Relaxed point defects in GaAl4Sb5 (Cmc21)

Each is one defect in a periodic cell, named by the atoms that it adds and removes. Nearby atoms may have rearranged, and its site needn't be the most stable one. Unless it was free, the lattice is the bulk crystal's, which may come from another functional.

One interstitial H atom (Al24Ga6HSb30, charge +1), loosely relaxed in r2SCAN+rVV10:
61
Lattice="0 7.5008 -7.1482 -10.8294 3.7504 0 0 7.5008 14.2965" pbc="T T T"
Sb -2.141 6.236 -4.455
Sb -8.665 9.995 -4.483
Sb -4.332 9.971 -4.478
Ga -10.798 8.714 -3.618
Al -6.505 8.728 -3.577
Al -2.152 8.745 -3.566
Sb -10.778 8.671 -0.955
Sb -4.408 4.938 -0.925
Sb -8.695 4.974 -0.894
Sb -6.507 8.725 -0.904
Sb -2.156 8.792 -0.882
Sb -8.673 12.474 -0.9
Al -2.175 6.212 -0.414
Al -4.325 2.449 0.002
Ga -0.02 2.463 0.004
Al -6.539 6.238 0.008
Al -8.671 9.981 0.005
Al -4.362 9.974 0.031
Ga -10.796 13.714 0.039
H -2.033 6.007 1.335
Sb -0.005 2.503 2.664
Sb -6.506 6.25 2.676
Sb -8.672 9.997 2.678
Sb -4.358 10 2.694
Sb -6.496 13.738 2.694
Sb -10.792 13.764 2.685
Sb -2.139 6.228 3.069
Al -4.413 4.929 3.631
Al -8.671 4.987 3.572
Al -6.509 8.734 3.604
Al -2.149 8.85 3.591
Al -8.65 12.484 3.609
Al -4.314 12.502 3.593
Ga -10.811 16.243 3.59
Ga -10.723 8.677 3.665
Sb -0.007 12.453 6.247
Sb -4.353 4.973 6.294
Sb -10.804 8.693 6.308
Sb -6.503 8.723 6.267
Sb -2.152 8.716 6.264
Sb -8.683 12.47 6.272
Sb -4.334 12.471 6.262
Sb -6.5 16.221 6.254
Al -8.675 17.469 7.142
Al -6.523 6.234 7.179
Al -2.158 6.209 7.169
Al -8.655 9.98 7.191
Al -4.33 9.972 7.152
Ga 0 9.976 7.152
Al -6.51 13.724 7.152
Al -2.162 13.717 7.16
Sb -2.14 6.235 9.838
Sb -4.33 9.973 9.817
Sb -10.827 13.738 9.806
Sb -6.498 13.738 9.817
Sb -8.665 9.994 9.856
Al -6.495 8.733 10.736
Al -2.151 8.739 10.723
Al -8.662 12.497 10.73
Al -4.33 12.473 10.692
Sb -2.155 8.715 13.396

One interstitial H atom (Al24Ga6HSb30, charge -1), loosely relaxed in r2SCAN+rVV10:
61
Lattice="0 7.5008 -7.1482 -10.8294 3.7504 0 0 7.5008 14.2965" pbc="T T T"
Sb -2.141 6.244 -4.501
Sb -8.716 9.994 -4.506
Sb -4.315 10.052 -4.501
Ga -0.008 4.979 -3.562
Al -6.505 8.783 -3.643
Al -2.15 8.753 -3.62
Sb -6.55 8.726 -0.982
Sb -8.705 4.988 -0.93
Sb -4.331 5.009 -0.901
Sb -0.04 4.987 -0.901
Sb -2.16 8.73 -0.949
Sb -8.675 12.496 -0.913
Al -4.366 9.982 -0.143
Ga -0.014 10.004 -0.052
Al -4.337 2.495 -0.027
Ga -0.019 2.499 -0.012
Al -6.531 6.239 -0.033
Al -8.691 9.989 -0.015
Al -2.18 6.265 0.086
Sb -4.52 9.876 2.489
Sb -0.009 2.555 2.648
Sb -6.525 6.207 2.638
Sb -10.739 13.82 2.6
Sb -2.157 6.549 2.748
Sb -8.719 10.001 2.661
Sb -6.265 13.627 2.736
Al -4.251 5.087 3.509
Ga -0.102 5.068 3.51
Al -8.572 12.53 3.508
Ga -10.722 16.297 3.476
Al -8.691 4.991 3.557
Al -6.598 8.683 3.565
Al -2.226 9.372 3.706
Al -3.885 12.13 3.692
H -2.466 11.063 4.224
Sb -4.365 5.001 6.185
Sb 0 4.977 6.178
Sb -6.493 8.722 6.242
Sb -8.709 12.496 6.198
Sb -0.019 12.467 6.153
Sb -6.518 16.249 6.226
Sb -2.181 8.728 6.282
Sb -4.365 12.475 6.28
Al -2.17 6.201 7.1
Al -8.67 9.993 7.104
Ga -0.026 10.004 7.123
Al -6.546 13.746 7.114
Al -2.167 13.714 7.119
Al -8.714 17.479 7.11
Al -6.507 6.235 7.22
Al -4.335 9.987 7.2
Sb -2.081 6.254 9.767
Sb -8.568 10.029 9.777
Sb -10.817 13.764 9.794
Sb -6.473 13.773 9.789
Sb -4.333 9.996 9.864
Al -6.472 8.647 10.691
Al -2.142 8.739 10.702
Al -8.634 12.519 10.693
Al -4.31 12.51 10.719
Sb -2.162 8.728 13.379

One interstitial H atom (Al24Ga6HSb30, atomic moments summing to 0.4 μB), loosely relaxed in r2SCAN+rVV10:
61
Lattice="0 7.5008 -7.1482 -10.8294 3.7504 0 0 7.5008 14.2965" pbc="T T T"
Sb -2.179 6.189 -4.46
Sb -8.624 9.929 -4.463
Sb -4.328 10.029 -4.47
Al -6.457 8.707 -3.563
Al -2.232 8.679 -3.557
Ga -10.815 8.757 -3.542
Sb -8.652 4.989 -0.941
Sb -4.334 5.008 -0.891
Sb -0.003 4.98 -0.87
Sb -6.496 8.758 -0.891
Sb -2.16 8.758 -0.894
Sb -8.682 12.506 -0.898
Ga -0.006 2.449 -0.11
Al -4.326 2.512 0.007
Al -6.511 6.258 0.001
Al -2.163 6.259 0.014
Al -8.671 10.008 0.011
Al -4.331 10.013 0.014
Ga -0.006 10.026 -0.033
Sb -10.818 5.672 2.455
Sb -10.822 13.789 2.64
Sb -6.488 6.277 2.672
Sb -2.184 6.33 2.681
Sb -4.348 10.046 2.682
Sb -8.627 10.08 2.676
Sb -6.488 13.798 2.673
H -10.803 7.533 3.067
Al -8.57 4.917 3.588
Al -4.312 5.028 3.588
Al -6.5 8.772 3.587
Al -2.165 8.819 3.572
Ga -10.815 9.012 3.645
Al -4.33 12.539 3.581
Al -8.647 12.563 3.577
Ga -10.818 16.258 3.565
Sb -2.151 8.769 6.248
Sb -4.338 12.508 6.248
Sb -0.005 12.499 6.232
Sb -4.337 5.01 6.255
Sb -0.002 5.027 6.27
Sb -6.508 8.755 6.251
Sb -8.686 12.522 6.253
Sb -6.496 16.262 6.258
Al -4.335 10.008 7.137
Al -6.504 13.761 7.146
Al -6.512 6.258 7.153
Al -2.17 6.267 7.158
Al -8.668 10.021 7.161
Ga -0.006 10.028 7.162
Al -2.164 13.753 7.158
Al -8.676 17.504 7.157
Sb -2.149 6.253 9.823
Sb -8.671 10.02 9.827
Sb -4.341 9.974 9.803
Sb -6.452 13.731 9.813
Sb -10.825 13.784 9.825
Al -6.503 8.775 10.737
Al -2.159 8.75 10.695
Al -4.321 12.437 10.735
Al -8.644 12.521 10.693
Sb -2.189 8.738 13.357
